Relaxed crystal structures

Ti7WCo16Si8 (Fm-3m), relaxed in r2SCAN:
{"group": "Fm-3m", "cell": {"a": 11.455}, "sites": [["W", "4a", 0, 0, 0], ["Ti", "4b", 0.5, 0.5, 0.5], ["Ti", "24d", 0, 0.25, 0.25], ["Co", "32f", 0.125, 0.125, 0.125], ["Co", "32f", 0.3751, 0.3751, 0.3751], ["Si", "8c", 0.25, 0.25, 0.25], ["Si", "24e", 0.2517, 0, 0]]}

Co2TiSi (Pnma), relaxed in r2SCAN:
{"group": "Pnma", "cell": {"a": 6.236, "b": 6.455, "c": 4.851}, "sites": [["Ti", "4c", 0.0236, 0.25, 0.1332], ["Co", "8d", 0.186, 0.0471, 0.6026], ["Si", "4c", 0.3889, 0.25, 0.8726]]}
